Relaxed surfaces of Ba2PdH4 (P21/c)

Miller indices refer to the conventional cell with roughly a = 7.5 Å, b = 8.2 Å, c = 8.2 Å, beta = 87.0°. A slab's termination, or an adsorbate's site, needn't be the most stable one. Unless it was free, the lattice is the bulk crystal's, which may come from another functional.

A (111) slab (24 Ba, 48 H and 12 Pd atoms), relaxed in r2SCAN+rVV10:
84
Lattice="10.6087 0 0 4.7983 10.0153 0 0 0 29.3511" pbc="T T F"
Ba 11.739 8.702 8.208
Ba 7.386 6.876 8.613
H 8.688 4.188 8.685
H 5.615 9.142 8.686
H 11.823 3.454 8.792
H 10.001 6.971 8.861
H 7.321 0.974 9.002
Ba 3.951 4.811 9.095
Ba 9.822 1.551 9.203
Pd 4.423 8.08 9.23
H 13.559 7.247 9.353
H 9.286 9.62 9.405
Pd 7.437 3.951 9.789
Pd 2.042 2.732 10.096
Pd 9.558 8.227 10.365
H 5.919 3.977 10.526
H 5.347 7.142 10.567
Ba 10.509 5.105 10.775
H 3.428 2.144 10.889
H 11.199 8.408 11.041
Ba 5.897 1.337 11.21
H 8.343 3.062 11.171
H 2.684 5.336 11.235
H 8.54 7.134 11.259
H 9.851 0.124 11.408
H 11.378 2.446 11.401
Ba 6.811 9.753 11.353
Ba 13.593 7.803 12.168
Ba 6.761 5.44 12.624
H 5.546 3.149 13.223
Ba 2.807 3.587 13.21
H 4.047 0.791 13.34
H 7.131 0.176 13.422
H 11.74 6.004 13.428
Ba 9.626 1.824 13.521
H 6.997 8.017 13.454
Ba 9.733 8.175 13.786
H 8.871 4.443 13.941
Pd 10.469 4.994 13.992
H 4.229 6.117 14.063
Pd 2.747 0.608 14.448
H 14.274 9.178 14.456
H 1.133 0.837 14.895
Pd 12.66 9.408 14.903
H 11.178 3.899 15.288
Pd 4.938 5.021 15.359
H 6.536 5.572 15.41
Ba 5.674 1.84 15.565
Ba 5.781 8.191 15.83
H 8.41 1.998 15.897
H 3.667 4.011 15.923
H 8.276 9.839 15.929
H 11.36 9.225 16.011
Ba 12.6 6.428 16.141
H 9.861 6.867 16.128
Ba 8.646 4.576 16.727
Ba 1.814 2.213 17.183
H 4.029 7.57 17.95
H 5.556 9.891 17.943
Ba 8.596 0.262 17.998
H 6.867 2.882 18.092
H 12.723 4.679 18.116
Ba 9.51 8.678 18.141
H 7.064 6.953 18.18
H 4.208 1.607 18.31
H 11.979 7.871 18.462
Ba 4.898 4.91 18.576
H 10.06 2.873 18.784
H 9.488 6.038 18.825
Pd 5.849 1.788 18.986
Pd 13.365 7.284 19.255
Pd 7.97 6.065 19.562
H 6.121 0.395 19.946
H 1.848 2.769 19.998
Pd 10.984 1.936 20.121
Ba 5.585 8.464 20.148
Ba 11.456 5.204 20.256
H 8.086 9.041 20.349
H 5.406 3.044 20.49
H 3.584 6.561 20.559
H 9.792 0.873 20.665
Ba 8.021 3.14 20.739
H 6.719 5.827 20.666
Ba 3.668 1.314 21.143

A (10-2) slab (24 Ba, 48 H and 12 Pd atoms), relaxed in r2SCAN+rVV10:
84
Lattice="8.2538 0 0 0 17.4347 0 0 0 25.8464" pbc="T T F"
H 3.837 6.325 8.222
H 0.29 15.042 8.222
H 7.94 0.458 8.429
H 4.44 9.175 8.429
H 6.661 4.809 8.556
H 5.72 13.526 8.556
H 4.845 1.622 8.757
H 7.535 10.339 8.757
Ba 2.2 8.152 9.115
Ba 1.927 16.869 9.115
Ba 3.378 4.011 9.177
Pd 8.191 5.247 9.175
Ba 0.749 12.729 9.177
Pd 4.19 13.964 9.175
Ba 5.975 7.326 9.507
Ba 6.406 16.043 9.507
H 1.397 5.658 9.804
H 2.73 14.375 9.804
Ba 7.336 2.471 9.876
Ba 5.045 11.189 9.876
H 1.746 2.096 10.024
H 2.381 10.813 10.024
Pd 4.479 1.119 10.344
Pd 7.901 9.836 10.344
H 8.217 0.137 11.068
H 3.627 5.932 11.097
H 4.164 8.854 11.068
H 0.5 14.649 11.097
H 0.122 8.528 11.348
H 4.004 17.245 11.348
H 4.663 2.633 11.363
H 7.718 11.35 11.363
Pd 3.724 7.499 12.005
Pd 0.403 16.216 12.005
H 7.368 3.709 12.299
H 6.396 6.697 12.284
H 5.012 12.426 12.299
H 5.985 15.414 12.284
Ba 0.799 5.976 12.482
Ba 3.328 14.693 12.482
Ba 2.142 1.504 12.657
Ba 1.985 10.222 12.657
Ba 6.112 0.468 13.189
Ba 6.269 9.185 13.189
Ba 4.926 4.714 13.364
Ba 7.455 13.431 13.364
H 3.241 6.981 13.547
H 0.885 15.698 13.547
H 2.269 3.992 13.563
H 1.858 12.71 13.563
Pd 7.851 3.19 13.841
Pd 4.53 11.908 13.841
H 4.249 2.161 14.499
H 0.536 8.056 14.483
H 8.131 10.879 14.499
H 3.591 16.774 14.483
H 7.754 4.757 14.749
H 4.627 13.475 14.749
H 0.037 1.835 14.778
H 4.09 10.553 14.778
Pd 3.774 0.853 15.503
Pd 0.352 9.571 15.503
H 5.873 8.593 15.822
H 6.508 17.31 15.822
H 5.524 5.031 16.042
Ba 3.209 8.218 15.97
H 6.857 13.748 16.042
Ba 0.918 16.935 15.97
Ba 1.848 3.363 16.339
Ba 2.279 12.081 16.339
Ba 6.327 2.537 16.732
Pd 4.064 5.443 16.671
Ba 7.505 6.678 16.669
Ba 6.054 11.255 16.732
Pd 0.063 14.16 16.671
Ba 4.876 15.395 16.669
H 3.408 0.35 17.089
H 0.718 9.068 17.089
H 2.534 5.881 17.29
H 1.593 14.598 17.29
H 0.313 1.514 17.417
H 3.813 10.232 17.417
H 7.964 4.365 17.624
H 4.417 13.082 17.624

A (010) slab (16 Ba, 32 H and 8 Pd atoms), relaxed in r2SCAN+rVV10:
56
Lattice="7.43 0 0 0.5789 8.0998 0 0 0 32.0566" pbc="T T F"
H 2.374 3.712 8.253
H 3.903 6.031 8.305
Pd 2.02 2.108 8.44
H 1.658 0.465 8.525
Ba 1.382 6.086 8.701
Ba 4.697 8.064 9.722
Ba 4.525 4.027 9.872
H 6.479 5.919 9.949
H 5.892 1.797 10.183
H 1.554 7.412 11.095
Ba 0.871 2.035 11.156
H 1.901 4.693 11.264
Pd 2.736 6.279 11.521
H 3.605 2.082 11.757
H 4.371 5.995 11.972
Pd 5.256 1.776 12.167
H 5.999 3.443 12.466
Ba 7.097 6.115 12.725
H 6.384 0.704 12.838
H 1.569 2.16 13.722
Ba 3.47 4.027 13.881
Ba 3.18 0.02 14.055
H 1.851 6.206 14.21
H 6.769 4.769 15.128
Ba 6.821 2.044 15.204
H 6.344 7.481 15.498
Pd 5.549 5.829 15.614
H 4.076 1.975 15.93
H 3.933 6.125 16.127
Pd 2.46 2.271 16.442
H 1.665 0.619 16.559
H 1.24 3.331 16.929
Ba 1.188 6.056 16.852
H 6.158 1.894 17.846
Ba 4.829 8.08 18.002
Ba 4.539 4.073 18.176
H 6.44 5.94 18.335
H 1.625 7.396 19.219
Ba 0.911 1.985 19.332
H 2.01 4.657 19.591
Pd 2.753 6.324 19.889
H 3.638 2.105 20.084
H 4.404 6.017 20.299
Pd 5.273 1.821 20.535
H 6.108 3.406 20.793
Ba 7.138 6.065 20.901
H 6.455 0.687 20.962
H 2.117 6.302 21.873
H 1.53 2.181 22.108
Ba 3.484 4.073 22.184
Ba 3.312 0.036 22.335
Ba 6.627 2.014 23.355
H 6.351 7.634 23.532
Pd 5.989 5.992 23.617
H 4.106 2.069 23.751
H 5.635 4.387 23.804

A (221) slab (32 Ba, 64 H and 16 Pd atoms), relaxed in r2SCAN+rVV10:
112
Lattice="11.1054 0 0 -4.1963 16.8571 0 0 0 28.1966" pbc="T T F"
H 3.404 5.411 8.133
Ba 5.099 7.513 8.649
H 5.854 1.077 9.332
H 7.669 6.822 9.303
Pd 2.425 5.957 9.398
H 6.2 9.896 9.447
Ba 1.502 9.359 9.631
Ba 4.652 3.508 9.745
Ba 3.743 13.576 9.87
H -0.918 11.237 9.951
H -0.545 2.611 10.055
Pd 7.099 5.461 10.115
Pd 4.693 10.265 10.112
H 2.067 4.4 10.449
H 1.52 6.922 10.444
H 3.271 11.115 10.442
H 7.257 3.829 10.564
Ba -0.69 5.373 10.579
Ba 7.612 12.096 10.573
Ba 8.289 1.51 10.652
H -1.589 14.171 10.697
Pd -1.225 9.794 10.807
H 5.963 14.139 10.776
H 5.533 5.889 10.9
H 1.475 14.03 10.909
H -1.193 8.108 11.068
H 4.282 8.719 11.07
Ba 0.284 16.386 11.116
H 3.363 15.86 11.723
Ba 7.186 8.291 11.783
Pd -2.401 14.962 11.958
H 5.917 1.836 12.078
Ba 1.115 1.954 12.061
H 1.416 10.068 12.083
Ba 3.252 6.221 12.43
H -2.047 10.403 12.382
Ba -0.08 12.44 12.421
H 9.677 3.493 12.521
H 6.324 10.828 12.497
Pd 2.426 14.574 12.521
H 9.801 0.706 12.745
Pd 4.412 2.378 12.706
H 3.537 13.246 12.66
H 0.63 5.994 12.885
H -3.041 16.223 12.884
H 3.223 3.536 12.962
H -2.832 13.472 13.022
Ba 6.965 4.414 13.249
H 8.998 6.383 13.183
Ba 3.744 10.61 13.232
Ba 5.693 14.893 13.368
H 1.058 14.988 13.513
Pd 9.331 2.072 13.618
H 5.709 6.796 13.582
Ba -0.119 8.631 13.648
H 3.82 0.92 13.662
Ba 6.641 0.561 14.549
H 2.702 8.273 14.534
H 0.813 2.396 14.615
Pd 8.296 7.12 14.579
H 1.268 11.062 14.683
Ba 7.738 11.156 14.828
Ba -0.444 4.778 14.948
H 8.63 2.809 15.014
Ba -1.419 15.44 14.964
H 3.299 5.656 15.234
H 5.158 12.577 15.175
H 5.892 3.198 15.311
H 5.366 9.826 15.313
Pd 2.11 6.814 15.491
H 7.826 8.486 15.452
H -1.212 12.804 15.536
H 7.951 5.699 15.676
Pd -0.1 11.476 15.675
H 7.107 15.221 15.7
Ba 3.27 2.972 15.767
Ba 2.406 13.61 15.776
H 4.372 15.646 15.815
Ba 5.406 7.238 16.136
H 0.605 7.356 16.118
H 0.909 15.981 16.114
Pd 4.726 11.087 16.239
Ba 10.441 0.901 16.414
H -1.038 10.189 16.473
H 2.24 0.474 17.126
H 7.714 1.084 17.128
Ba 2.041 9.663 17.08
H 0.989 3.303 17.297
H 0.85 12.019 17.288
H 7.468 11.91 17.42
Pd 3.55 16.255 17.389
Ba -1.767 7.682 17.544
H 3.915 11.879 17.5
Ba 7.211 3.819 17.618
H -0.736 5.363 17.633
Ba 5.819 13.954 17.624
H 4.455 4.792 17.747
H 5.002 2.27 17.753
H -0.946 14.934 17.755
Pd -0.577 3.731 18.082
H 7.067 6.581 18.141
Pd -2.368 15.784 18.085
H 3.243 14.812 18.245
Ba -1.418 12.473 18.327
Ba 1.87 5.684 18.452
Ba 0.823 16.691 18.565
H -3.874 16.153 18.749
Pd 4.097 3.235 18.798
H 9.958 2.37 18.893
H 0.668 8.115 18.865
Ba 1.422 1.679 19.547
H 3.118 3.781 20.063

A (101) slab (16 Ba, 32 H and 8 Pd atoms), relaxed in r2SCAN+rVV10:
56
Lattice="8.2538 0 0 0 10.6087 0 0 0 26.6403" pbc="T T F"
H 6.683 0.403 7.965
H 4.998 4.207 8.061
Ba 5.916 8.531 8.222
Pd 4.437 5.665 8.604
Ba 0.918 0.743 8.749
H 8.058 6.803 8.932
H 3.788 10.275 9.035
H 3.787 7.148 9.09
H 7.875 3.281 9.302
Ba 5.154 1.971 9.583
Ba 1.893 5.051 9.93
Pd 0.339 8.02 9.976
H 2.505 2.322 10.057
H 0.87 9.531 10.514
H 5.822 8.335 10.759
H 7.453 1.128 10.895
Ba 6.344 5.662 10.893
Pd 7.917 2.753 11.006
Ba 3.269 8.686 11.36
H 0.549 7.126 11.593
H 4.306 3.628 11.744
H 0.146 4.026 12.06
H 4.695 0.614 12.233
Ba 7.363 9.609 12.534
Pd 3.755 4.929 12.714
Ba 2.176 2.044 12.824
H 3.291 6.526 12.99
H 1.749 9.972 13.109
H 6.505 5.435 13.531
H 4.962 8.881 13.651
Ba 6.078 2.754 13.816
Pd 4.499 10.478 13.926
Ba 0.891 5.798 14.107
H 3.559 4.185 14.408
H 8.108 0.772 14.58
H 3.948 1.17 14.896
H 7.705 8.281 15.047
Ba 4.985 6.721 15.281
Pd 0.337 2.045 15.634
H 0.801 3.671 15.745
Ba 1.91 9.745 15.748
H 2.432 7.072 15.882
H 7.384 5.876 16.126
H 5.749 2.476 16.583
Pd 7.915 7.387 16.664
Ba 6.361 10.356 16.71
Ba 3.1 2.827 17.057
H 0.379 1.517 17.338
H 4.466 5.132 17.605
H 4.467 8.259 17.551
H 0.196 8.604 17.708
Ba 7.336 4.055 17.892
Pd 3.817 9.742 18.037
Ba 2.338 6.876 18.419
H 3.256 0.591 18.579
H 1.57 4.396 18.676

A (11-1) slab (24 Ba, 48 H and 12 Pd atoms), relaxed in r2SCAN+rVV10:
84
Lattice="11.1054 0 0 5.3583 10.0518 0 0 0 28.726" pbc="T T F"
Ba 8.41 7.45 8.13
H 9.908 0.29 8.352
H 5.698 1.666 8.478
H 14.054 6.613 8.493
Ba 4.524 4.272 8.553
H 6.081 6.452 8.636
Ba 12.365 9.013 8.949
Pd 4.289 0.963 9.107
Ba 1.159 1.746 9.084
H 8.279 4.848 9.149
H 10.627 7.024 9.116
H 8.372 9.884 9.177
H 12.928 4.24 9.842
Pd 9.415 0.654 9.943
Pd 13.314 6.047 9.921
Pd 6.985 5.468 10.074
H 3.867 2.127 10.451
H 9.96 2.352 10.475
Ba 4.851 7.874 10.678
H 7.785 7 10.767
H 1.03 0.172 11.017
H 5.588 5.046 11.013
Ba 10.325 5.11 11.002
Ba 7 2.293 11.181
H 11.337 9.78 11.288
H 14.047 10.018 11.344
H 12.849 6.301 11.533
Ba 8.769 9.499 11.938
Ba 3.213 4.12 12.405
H 10.145 7.222 12.714
H 11.746 3.702 12.802
H 8.897 3.54 12.942
Ba 10.638 1.242 12.963
H 6.289 8.47 13.107
Ba 12.705 8.437 13.239
H 5.667 3.421 13.337
H 4.135 6.572 13.431
Ba 7.067 5.735 13.451
H 3.229 1.548 13.636
Pd 4.812 8.176 13.958
H 7.768 1.114 14.058
Pd 8.227 2.853 14.375
Pd 9.788 7.441 14.351
H 10.246 9.18 14.668
Pd 2.097 2.117 14.768
H 14.785 8.746 15.09
H 2.774 3.722 15.295
Ba 10.947 4.558 15.275
H 12.348 6.872 15.389
Ba 5.31 1.857 15.487
H 11.726 1.824 15.619
H 9.117 6.753 15.784
Ba 7.377 9.051 15.763
H 6.268 6.591 15.924
H 7.87 3.071 16.012
Ba 3.696 6.174 16.321
Ba 9.245 0.794 16.788
H 5.165 3.993 17.193
H 3.968 0.276 17.382
H 6.678 0.514 17.438
Ba 11.014 8.001 17.545
H 0.521 0.069 17.709
Ba 7.69 5.184 17.724
H 12.427 5.247 17.713
Ba 2.058 2.42 18.048
H 10.229 3.294 17.96
H 8.055 7.941 18.251
H 14.148 8.167 18.275
Pd 11.03 4.825 18.652
Pd 4.701 4.246 18.805
Pd 8.599 9.639 18.784
H 5.087 6.053 18.884
H 9.643 0.41 19.549
H 7.388 3.269 19.61
H 9.735 5.445 19.578
Ba 5.75 8.547 19.642
Pd 13.726 9.33 19.619
Ba 5.65 1.28 19.777
H 11.934 3.841 20.09
H 3.96 3.68 20.233
Ba 13.49 6.022 20.173
H 12.316 8.627 20.248
H 8.106 10.003 20.374
Ba 9.604 2.843 20.596
